Relaxed surfaces of MgSnN2 (Pna21)

Miller indices refer to the conventional cell with roughly a = 5.9 Å, b = 6.9 Å, c = 5.5 Å. A slab's termination, or an adsorbate's site, needn't be the most stable one. Unless it was free, the lattice is the bulk crystal's, which may come from another functional.

A (100) slab (8 Mg, 16 N and 8 Sn atoms), relaxed in r2SCAN:
32
Lattice="5.4768 0 0 0 6.8784 0 0 0 24.1971" pbc="T T F"
N 4.8 2.608 7.16
Mg 2.841 2.593 7.332
N 4.816 6.024 7.324
Sn 2.849 6.022 7.442
N 2.046 0.863 8.113
Sn 5.429 0.971 8.069
Mg 5.46 4.24 8.096
N 2.069 4.303 8.184
N 4.852 0.858 10.112
Mg 2.752 0.853 10.169
Sn 2.771 4.281 10.179
N 4.834 4.271 10.173
Sn 0.004 2.548 11.098
N 2.086 2.582 11.094
Mg 0.005 6.018 11.081
N 2.109 5.99 11.121
Mg 2.743 2.579 13.116
N 4.847 2.551 13.077
Sn 2.742 5.987 13.1
N 4.824 6.021 13.103
Sn 0.033 0.842 14.018
N 2.096 0.832 14.024
Mg 0.014 4.292 14.028
N 2.113 4.298 14.085
N 4.807 0.864 16.013
Mg 2.722 0.801 16.101
N 4.784 4.302 16.084
Sn 2.69 4.411 16.128
Sn 0.111 2.583 16.755
N 2.078 2.585 16.873
Mg 0.103 6.032 16.865
N 2.061 6.047 17.037

A (120) slab (16 Mg, 32 N and 16 Sn atoms), relaxed in r2SCAN:
64
Lattice="5.4768 0 0 0 13.681 0 0 0 24.2913" pbc="T T F"
N 2.022 1.684 7.2
N 2.062 5.076 7.249
N 2.12 11.918 7.21
N 2.114 8.474 7.292
Mg 0.064 1.681 7.374
Mg 0.076 5.056 7.388
Sn 0.198 11.969 7.412
Sn 0.154 8.52 7.487
Mg 2.713 0.015 8.051
Sn 2.68 3.311 8.115
Mg 2.749 10.246 8.12
N 4.774 3.396 8.224
Sn 2.725 6.72 8.17
N 4.81 6.809 8.165
N 4.811 10.232 8.156
N 4.791 13.619 8.201
Sn 0.015 3.374 10.182
N 2.076 3.383 10.157
Mg 0.009 6.764 10.232
N 2.108 6.812 10.17
Mg 0.013 10.231 10.232
N 2.109 10.211 10.171
N 2.082 13.613 10.158
Sn 0.018 13.662 10.19
Mg 2.714 1.673 11.134
N 4.816 1.666 11.14
Sn 2.756 8.503 11.137
Sn 2.741 11.933 11.131
N 4.819 11.957 11.135
Mg 2.727 5.065 11.152
N 4.828 5.058 11.185
N 4.838 8.507 11.181
N 2.099 8.481 13.11
N 2.09 11.929 13.107
Mg 5.466 11.922 13.14
N 2.077 1.64 13.151
Mg 5.453 1.633 13.157
N 2.081 5.031 13.157
Sn 0.003 5.054 13.16
Sn 0.017 8.484 13.154
Sn 2.756 3.325 14.101
N 4.821 3.374 14.133
Mg 2.751 6.757 14.059
N 4.847 6.776 14.12
Mg 2.748 10.224 14.06
N 4.847 10.175 14.121
Sn 2.754 13.613 14.11
N 4.814 13.604 14.134
N 2.053 3.368 16.09
N 2.073 6.756 16.136
N 2.071 10.179 16.126
Sn 5.463 10.267 16.121
N 2.036 13.591 16.067
Mg 5.451 3.291 16.241
Mg 0.01 6.742 16.172
Sn 5.418 13.676 16.177
Sn 2.893 8.467 16.804
Mg 2.803 1.625 16.917
Sn 2.936 5.018 16.879
Mg 2.814 11.931 16.903
N 4.852 8.513 16.999
N 4.8 11.911 17.042
N 4.761 1.622 17.091
N 4.858 5.069 17.081

A (110) slab (12 Mg, 24 N and 12 Sn atoms), relaxed in r2SCAN with the first 16 atoms held:
48
Lattice="5.4768 0 0 0 9.0706 0 0 0 27.0309" pbc="T T F"
Mg 0.001 4.144 11.648
N 2.106 4.168 11.644
Mg 2.739 2.204 12.02
N 4.844 2.18 12.024
Mg 0.001 7.38 12.765
N 2.106 7.372 12.788
Sn 2.755 5.435 13.139
N 4.832 5.434 13.175
Sn 0.016 1.543 13.886
N 2.093 1.507 13.882
Sn 2.755 8.66 14.266
N 4.832 8.696 14.27
Sn 0.016 4.767 15.014
N 2.093 4.768 14.977
Mg 2.739 2.822 15.387
N 4.844 2.831 15.364
N 2.037 0.263 7.224
Mg 0.049 0.173 7.316
N 4.787 7.411 7.573
Mg 2.797 7.538 7.653
N 2.058 3.499 8.346
Mg 0.063 3.468 8.487
Sn 2.705 1.576 8.594
N 4.8 1.583 8.678
Sn 5.47 6.756 9.346
N 2.075 6.7 9.402
Sn 2.743 4.786 9.746
N 4.816 4.838 9.805
Sn 0.015 0.885 10.523
N 2.089 0.916 10.517
Mg 2.735 8.039 10.879
N 4.843 8.029 10.904
Mg 0.001 7.995 16.118
N 2.102 8.03 16.143
N 4.854 6.034 16.538
Mg 2.744 6.081 16.469
Mg 5.474 2.158 17.244
N 2.081 2.141 17.292
Sn 2.75 0.202 17.648
N 4.817 0.239 17.666
Sn 5.47 5.433 18.434
Sn 2.866 3.505 18.546
N 2.079 5.367 18.451
N 4.844 3.493 18.704
N 2.046 8.575 19.432
Sn 0.019 8.607 19.5
Mg 2.816 6.769 19.762
N 4.807 6.715 19.877

A (001) slab (8 Mg, 16 N and 8 Sn atoms), relaxed in r2SCAN with the first 16 atoms held:
32
Lattice="5.913 0 0 0 6.8784 0 0 0 23.1967" pbc="T T F"
N 0.504 0.878 9.911
N 3.46 2.561 9.911
N 0.466 4.279 9.898
N 3.423 6.039 9.898
Mg 2.465 4.296 10.545
Mg 5.422 6.022 10.545
Sn 2.463 0.865 10.56
Sn 5.42 2.575 10.56
N 2.49 0.84 12.637
N 5.447 2.6 12.637
N 2.453 4.317 12.65
N 5.409 6.001 12.65
Mg 0.491 0.857 13.283
Mg 3.448 2.583 13.283
Sn 0.493 4.304 13.298
Sn 3.45 6.014 13.298
N 2.462 4.301 7.319
N 5.418 6.016 7.319
N 2.47 0.849 7.493
N 5.426 2.59 7.493
Mg 0.476 0.846 7.749
Mg 3.432 2.593 7.749
Sn 0.497 4.316 7.767
Sn 3.453 6.001 7.767
N 0.541 0.901 15.418
N 3.498 2.538 15.418
N 0.479 4.286 15.405
N 3.436 6.031 15.405
Mg 2.487 4.265 15.724
Mg 5.443 6.053 15.724
Sn 2.488 0.859 16.239
Sn 5.445 2.58 16.239

A (210) slab (16 Mg, 32 N and 16 Sn atoms), relaxed in r2SCAN with the first 24 atoms held:
64
Lattice="5.4768 0 0 0 14.9738 0 0 0 24.733" pbc="T T F"
Sn 2.755 14.749 10.552
N 4.832 14.736 10.586
Mg 0.001 1.742 10.778
N 2.106 1.728 10.797
Mg 2.739 5.681 11.233
N 4.844 5.657 11.23
Mg 0.001 7.643 11.459
N 2.106 7.668 11.462
Mg 2.739 11.582 11.914
N 4.844 11.597 11.895
Sn 0.016 13.55 12.141
N 2.093 13.562 12.106
Sn 2.755 2.514 12.592
N 4.832 2.547 12.607
Sn 0.016 4.492 12.816
N 2.093 4.458 12.801
Sn 2.755 8.429 13.268
N 4.832 8.417 13.302
Mg 0.001 10.397 13.494
N 2.106 10.382 13.514
Mg 2.739 14.336 13.949
N 4.844 14.311 13.946
Mg 0.001 1.324 14.176
N 2.106 1.348 14.178
Sn 2.746 0.14 7.135
N 4.779 0.194 7.185
N 2.083 2.082 7.389
Sn 0.105 1.963 7.576
N 4.818 6.158 7.907
Sn 2.83 6.256 8.052
N 2.058 8.092 8.088
Mg 0.053 8.046 8.194
N 4.796 11.956 8.479
Mg 2.827 12.042 8.659
Mg 5.45 13.83 8.693
N 2.072 13.97 8.726
Mg 2.747 2.912 9.186
N 4.83 2.981 9.159
N 2.081 4.879 9.344
Sn 0.007 4.923 9.418
Sn 2.75 8.884 9.91
N 4.815 8.877 9.89
Sn 5.445 10.877 10.026
N 2.058 10.79 10.073
N 4.82 5.286 14.576
Mg 2.73 5.275 14.683
N 2.072 7.233 14.805
Sn 5.469 7.245 14.912
Sn 2.721 11.083 15.387
N 4.81 11.167 15.358
Sn 0.009 13.081 15.519
N 2.078 13.072 15.5
Sn 2.681 2.251 16.024
N 4.779 2.163 16.06
Mg 0.064 4.089 16.069
N 2.042 4.12 16.186
Mg 2.796 8.099 16.569
N 4.788 7.962 16.655
Mg 0.065 9.815 16.77
N 2.057 9.935 16.891
Mg 2.789 13.988 17.166
Sn 0.076 0.78 17.321
N 4.786 13.905 17.297
N 2.053 0.861 17.445

A (320) slab (24 Mg, 48 N and 24 Sn atoms), relaxed in r2SCAN with the first 48 atoms held:
96
Lattice="5.4768 0 0 0 23.7838 0 0 0 24.5963" pbc="T T F"
Mg 2.739 0.439 10.593
N 4.844 0.414 10.593
Mg 0.001 2.414 10.594
N 2.106 2.438 10.594
Mg 2.739 6.379 10.596
N 4.844 6.391 10.575
Sn 0.016 8.359 10.596
N 2.093 8.368 10.56
Sn 2.755 12.323 10.595
N 4.832 12.358 10.606
Sn 0.016 14.314 10.591
N 2.093 14.279 10.58
Sn 2.755 18.277 10.591
N 4.832 18.269 10.626
N 2.106 20.245 10.612
Mg 0.001 20.257 10.591
Sn 2.755 3.401 12.301
N 4.832 3.393 12.336
Mg 0.001 5.382 12.301
N 2.106 5.369 12.322
Mg 2.739 9.347 12.303
N 4.844 9.322 12.303
Mg 0.001 11.322 12.304
N 2.106 11.346 12.304
Mg 2.739 15.287 12.306
N 4.844 15.299 12.285
Sn 0.016 17.267 12.306
N 2.093 17.275 12.27
Sn 2.755 21.231 12.305
N 4.832 21.266 12.316
Sn 0.016 23.222 12.301
N 2.093 23.186 12.29
Mg 2.739 0.411 14.016
N 4.844 0.424 13.995
Sn 0.016 2.392 14.016
N 2.093 2.4 13.98
Sn 2.755 6.355 14.015
N 4.832 6.39 14.027
Sn 0.016 8.346 14.011
N 2.093 8.311 14
Sn 2.755 12.309 14.011
N 4.832 12.301 14.047
Mg 0.001 14.289 14.011
N 2.106 14.277 14.032
N 4.844 18.23 14.013
Mg 2.739 18.255 14.013
Mg 0.001 20.23 14.014
N 2.106 20.254 14.014
Sn 2.74 18.211 7.132
N 4.822 0.525 7.24
N 2.063 2.461 7.194
N 4.801 6.39 7.154
N 2.04 8.392 7.209
N 4.775 18.3 7.237
N 2.089 20.186 7.198
Mg 0.059 2.434 7.305
Mg 2.818 6.559 7.291
Mg 0.056 8.246 7.296
Sn 2.835 0.637 7.369
Sn 0.113 20.094 7.39
N 2.072 5.379 8.84
Sn 5.46 5.466 8.801
Sn 2.711 9.397 8.81
N 4.835 21.296 8.847
N 2.086 23.203 8.817
Sn 2.756 3.474 8.903
N 4.822 3.462 8.89
N 4.807 9.386 8.906
Mg 5.47 17.138 8.861
N 2.087 17.283 8.885
Mg 2.754 21.229 8.865
Sn 0.013 23.253 8.876
N 2.073 11.34 8.97
N 4.818 15.266 8.962
Mg 2.845 15.355 9.036
Mg 0.077 11.268 9.051
Sn 0.106 11.153 15.544
Mg 2.835 3.511 15.582
Mg 0.112 5.196 15.562
Mg 2.804 9.351 15.587
Sn 2.832 15.297 15.629
Mg 0.095 23.214 15.598
N 4.826 3.348 15.659
N 2.102 5.384 15.659
N 4.81 9.326 15.732
N 2.095 11.268 15.671
N 4.832 15.291 15.698
Sn 5.464 17.231 15.746
Sn 2.687 21.397 15.73
N 2.07 23.264 15.694
N 2.071 17.183 15.777
N 4.788 21.285 15.789
Sn 0.089 20.1 17.217
Mg 2.818 18.346 17.29
N 2.065 20.178 17.324
N 4.808 18.24 17.418

A (110) slab (24 Mg, 48 N and 24 Sn atoms), relaxed in r2SCAN:
96
Lattice="5.4768 0 0 0 18.1413 0 0 0 28.1522" pbc="T T F"
N 2.017 0.246 7.149
Mg 0.042 0.091 7.273
N 4.779 16.389 7.501
Mg 2.802 16.617 7.603
N 2.067 3.468 8.293
N 2.059 12.606 8.319
Mg 0.079 3.378 8.421
Mg 0.055 12.607 8.419
Sn 2.689 1.505 8.532
N 4.783 1.542 8.651
N 4.826 10.712 8.716
Sn 2.833 10.838 8.813
Sn 5.444 15.849 9.293
N 2.058 15.784 9.387
N 2.115 6.69 9.486
Sn 2.724 4.722 9.701
N 4.813 4.811 9.725
Sn 0.144 6.652 9.659
Sn 2.755 13.929 9.785
N 4.818 13.9 9.801
Sn 0.002 0.859 10.499
N 2.073 0.91 10.484
Sn 0.027 9.992 10.516
N 2.099 9.956 10.501
Mg 2.762 8.026 10.9
N 4.845 8.06 10.886
Mg 2.72 17.118 10.891
N 4.83 17.077 10.893
N 2.109 4.164 11.622
Mg 0.007 4.078 11.67
Mg 0.007 13.241 11.657
N 2.114 13.236 11.658
Mg 2.724 2.169 11.986
N 4.83 2.155 12
N 4.859 11.238 12.023
Mg 2.757 11.305 12.05
Mg 0.022 7.374 12.816
N 2.119 7.38 12.784
N 2.099 16.439 12.809
Mg 5.469 16.452 12.759
Sn 2.758 5.417 13.111
N 4.84 5.438 13.143
Sn 2.755 14.52 13.152
N 4.832 14.489 13.199
Sn 0.007 1.53 13.87
N 2.084 1.513 13.876
Sn 0.03 10.621 13.889
N 2.105 10.569 13.88
Sn 2.769 8.652 14.263
N 4.844 8.704 14.273
Sn 2.745 17.743 14.282
N 4.822 17.76 14.277
Sn 0.016 4.753 15
N 2.094 4.784 14.954
N 2.101 13.835 15.009
Sn 0.02 13.856 15.042
N 4.837 2.834 15.344
Mg 2.761 11.899 15.336
Mg 2.73 2.821 15.393
N 4.857 11.893 15.368
Mg 0.019 7.969 16.102
N 2.12 8.036 16.129
N 2.092 17.118 16.152
Mg 5.463 17.104 16.167
Mg 2.745 6.032 16.495
N 4.853 6.037 16.494
N 4.847 15.109 16.53
Mg 2.745 15.195 16.482
N 2.091 2.196 17.259
Mg 5.459 2.156 17.261
Mg 0.024 11.248 17.252
N 2.106 11.213 17.266
Sn 2.766 9.282 17.636
N 4.811 0.222 17.669
Sn 2.741 0.273 17.654
N 4.837 9.317 17.651
Sn 0.017 5.344 18.367
N 2.08 5.374 18.351
N 2.074 14.463 18.427
Sn 2.883 12.622 18.494
Sn 5.462 14.552 18.452
N 4.854 12.583 18.666
N 4.796 3.489 18.766
Sn 2.705 3.425 18.859
Sn 0.094 8.435 19.339
N 2.088 8.561 19.436
N 2.045 17.732 19.501
Sn 5.427 17.768 19.62
Mg 2.793 6.667 19.733
Mg 2.818 15.895 19.731
N 4.798 6.667 19.833
N 4.806 15.806 19.86
Mg 0.064 2.656 20.549
N 2.041 2.884 20.651
Mg 2.781 1.041 20.879
N 4.755 0.886 21.004

A (210) slab (32 Mg, 64 N and 32 Sn atoms), relaxed in r2SCAN:
128
Lattice="5.4768 0 0 0 29.9475 0 0 0 25.4083" pbc="T T F"
N 4.82 0.186 7.126
Sn 2.791 0.161 7.152
N 2.109 2.085 7.357
Sn 0.131 1.959 7.564
N 4.839 6.189 7.856
Sn 2.855 6.303 8.024
N 2.077 8.135 8.038
N 4.791 21.095 7.99
Sn 2.814 21.175 8.135
Mg 0.074 8.077 8.155
N 2.047 23.026 8.16
Mg 0.048 22.941 8.283
N 4.792 12.091 8.511
N 4.802 26.92 8.489
Mg 2.803 12.224 8.64
Mg 5.469 28.788 8.649
Mg 2.834 26.989 8.67
N 2.091 28.932 8.686
N 2.038 14.065 8.793
Mg 0.047 13.924 8.874
N 4.856 2.992 9.127
Mg 2.774 2.952 9.153
N 2.106 4.913 9.3
N 4.775 17.833 9.274
Sn 0.035 4.945 9.355
Mg 2.798 17.867 9.392
Sn 5.417 19.699 9.409
N 2.038 19.797 9.395
N 4.825 8.942 9.83
Sn 2.758 8.957 9.85
Sn 2.745 23.837 9.943
N 2.069 10.859 10.039
Sn 5.454 10.94 10.01
N 4.812 23.845 9.958
Sn 5.451 25.832 10.028
N 2.062 25.753 10.099
Sn 2.771 29.741 10.513
N 4.846 29.734 10.51
Sn 2.715 14.732 10.554
N 2.121 1.752 10.734
N 4.795 14.749 10.662
Mg 0.018 1.741 10.788
Mg 5.458 16.701 10.793
N 2.069 16.688 10.894
N 4.856 5.685 11.146
Mg 2.758 5.74 11.226
Mg 2.736 20.63 11.297
N 4.85 20.613 11.254
Mg 0.001 7.706 11.41
N 2.109 7.71 11.381
N 2.109 22.622 11.514
Mg 5.472 22.593 11.503
Mg 2.726 11.607 11.934
N 4.836 11.586 11.908
Mg 2.74 26.555 11.932
N 4.847 26.571 11.901
N 2.089 28.554 12.045
Sn 0.004 28.52 12.084
Sn 0.002 13.533 12.176
N 2.076 13.574 12.179
Sn 2.744 2.531 12.575
N 4.826 2.576 12.555
N 2.091 4.479 12.698
Sn 2.759 17.451 12.653
N 4.829 17.5 12.71
Sn 0.021 4.528 12.756
Sn 0.006 19.448 12.833
N 2.088 19.403 12.853
Sn 2.74 8.446 13.232
N 4.814 8.404 13.229
Sn 2.742 23.407 13.324
N 4.828 23.372 13.363
N 2.098 10.393 13.5
Mg 5.465 10.371 13.474
Mg 0.001 25.372 13.476
N 2.108 25.356 13.507
Mg 2.734 29.334 13.905
N 4.847 29.305 13.894
Mg 2.739 14.273 13.998
N 4.848 14.269 14.027
Mg 5.475 1.349 14.112
N 2.112 1.366 14.154
Mg 0.02 16.239 14.183
N 2.118 16.294 14.262
N 4.807 5.291 14.515
Mg 2.719 5.278 14.615
Mg 2.757 20.238 14.62
N 2.057 7.23 14.746
N 4.86 20.227 14.675
Sn 5.453 7.247 14.854
Sn 0.033 22.186 14.896
N 2.108 22.193 14.898
N 4.801 26.173 15.309
Sn 2.715 11.039 15.398
N 4.807 11.12 15.369
Sn 2.713 26.094 15.381
Sn 0.007 28.09 15.466
N 2.074 28.081 15.45
Sn 0.02 13.022 15.559
N 2.087 13.036 15.579
N 4.776 2.182 16.013
Sn 2.679 2.28 15.999
Mg 0.06 4.112 16.016
N 2.037 4.146 16.134
Sn 2.773 17.033 16.054
N 4.844 17.066 16.108
Mg 0.035 19.027 16.255
N 2.118 18.987 16.282
Mg 2.785 8.054 16.534
N 4.776 7.913 16.616
N 4.829 22.995 16.722
Mg 0.095 24.937 16.739
Mg 0.065 9.754 16.768
Mg 2.731 23.139 16.759
N 2.054 9.888 16.897
N 2.064 25.007 16.92
Mg 2.786 28.986 17.125
N 4.785 28.9 17.248
Sn 0.076 0.804 17.273
Mg 2.813 13.902 17.254
N 2.052 0.884 17.418
N 4.815 13.844 17.37
Sn 0.116 15.676 17.384
N 2.101 15.79 17.552
Sn 2.869 20.02 17.844
N 4.847 19.894 18.051
Sn 0.053 21.818 18.256
N 2.081 21.792 18.282
